Relaxed crystal structures

BiZnO3 (R3), relaxed in r2SCAN:
{"group": "R3", "cell": {"a": 5.568, "c": 14.167}, "sites": [["Bi", "3a", 0, 0, 0], ["Bi", "3a", 0, 0, 0.2759], ["Zn", "3a", 0, 0, 0.4895], ["Zn", "3a", 0, 0, 0.771], ["O", "9b", 0.0138, 0.3126, 0.8756], ["O", "9b", 0.0292, 0.6181, 0.0458]]}

ZnSnGeO5 (Pnnm), relaxed in r2SCAN:
{"group": "Pnnm", "cell": {"a": 8.279, "b": 8.564, "c": 6.193}, "sites": [["Sn", "4e", 0, 0, 0.2421], ["Zn", "4g", 0.3657, 0.1303, 0.5], ["Ge", "4g", 0.2342, 0.2475, 0], ["O", "4g", 0.4162, 0.3636, 0.5], ["O", "4g", 0.4244, 0.3584, 0], ["O", "4g", 0.1028, 0.3998, 0], ["O", "8h", 0.2182, 0.1297, 0.2344]]}

ZnSnSiO5 (Pnnm), relaxed in r2SCAN:
{"group": "Pnnm", "cell": {"a": 8.096, "b": 8.354, "c": 6.126}, "sites": [["Sn", "4e", 0, 0, 0.2405], ["Zn", "4g", 0.3654, 0.1303, 0.5], ["Si", "4g", 0.2368, 0.2514, 0], ["O", "4g", 0.4044, 0.3656, 0.5], ["O", "4g", 0.4206, 0.354, 0], ["O", "4g", 0.1099, 0.3961, 0], ["O", "8h", 0.2198, 0.1401, 0.221]]}

ZnGe2O5 (P21/c), relaxed in r2SCAN:
{"group": "P2_1/n", "cell": {"a": 8.206, "b": 8.094, "c": 5.758, "beta": 91.53}, "sites": [["Ge", "4e", -0.0085, 0.0028, 0.2398], ["Zn", "4e", 0.1298, 0.3617, 0.5129], ["Ge", "4e", 0.2581, 0.2192, 0.0344], ["O", "4e", 0.3717, 0.4182, 0.4861], ["O", "4e", 0.3728, 0.4146, 0.0067], ["O", "4e", 0.4096, 0.0879, 0.1249], ["O", "4e", 0.1062, 0.2104, 0.2462], ["O", "4e", 0.1573, 0.1842, 0.7628]]}

ZnInSbO5 (Cmc21), relaxed in r2SCAN:
{"group": "Cmc2_1", "cell": {"a": 3.93, "b": 10.391, "c": 10.299}, "sites": [["Zn", "4a", 0, 0.1788, 0.25], ["Sb", "4a", 0, 0.1436, 0.573], ["In", "4a", 0, 0.1298, 0.9358], ["O", "4a", 0, 0.77, 0.2476], ["O", "4a", 0, 0.0339, 0.1271], ["O", "4a", 0, 0.0661, 0.3987], ["O", "4a", 0, 0.3139, 0.0802], ["O", "4a", 0, 0.3069, 0.4652]]}

Zn5Sb4O15 (P3c1), relaxed in r2SCAN:
{"group": "P3c1", "cell": {"a": 5.18, "c": 22.504}, "sites": [["Sb", "2a", 0, 0, 0], ["Sb", "2b", "1/3", "2/3", 0.0997], ["Zn", "2c", "2/3", "1/3", 0.0871], ["Zn", "2a", 0, 0, 0.1741], ["Zn", "2b", "1/3", "2/3", 0.2462], ["Sb", "2a", 0, 0, 0.3083], ["Zn", "2c", "2/3", "1/3", 0.2141], ["Sb", "2c", "2/3", "1/3", 0.402], ["Zn", "2b", "1/3", "2/3", 0.4091], ["O", "6d", 0.3064, 0.9749, 0.0491], ["O", "6d", 0.6305, 0.9997, 0.1478], ["O", "6d", 0.2986, 0.0105, 0.2526], ["O", "6d", 0.6668, 0.0067, 0.3549], ["O", "6d", 0.3379, 0.021, 0.4513]]}

Mg2Zn3Sb4O15 (P3c1), relaxed in r2SCAN:
{"group": "P3c1", "cell": {"a": 5.165, "c": 22.52}, "sites": [["Sb", "2a", 0, 0, 0], ["Sb", "2b", "1/3", "2/3", 0.0988], ["Zn", "2c", "2/3", "1/3", 0.0906], ["Zn", "2a", 0, 0, 0.1786], ["Mg", "2b", "1/3", "2/3", 0.2287], ["Sb", "2a", 0, 0, 0.3081], ["Mg", "2c", "2/3", "1/3", 0.2174], ["Sb", "2c", "2/3", "1/3", 0.4039], ["Zn", "2b", "1/3", "2/3", 0.4058], ["O", "6d", 0.3049, 0.9794, 0.0522], ["O", "6d", 0.6182, 0.9907, 0.1522], ["O", "6d", 0.3002, 0.0069, 0.2543], ["O", "6d", 0.673, 0.0102, 0.3576], ["O", "6d", 0.3407, 0.0182, 0.4542]]}
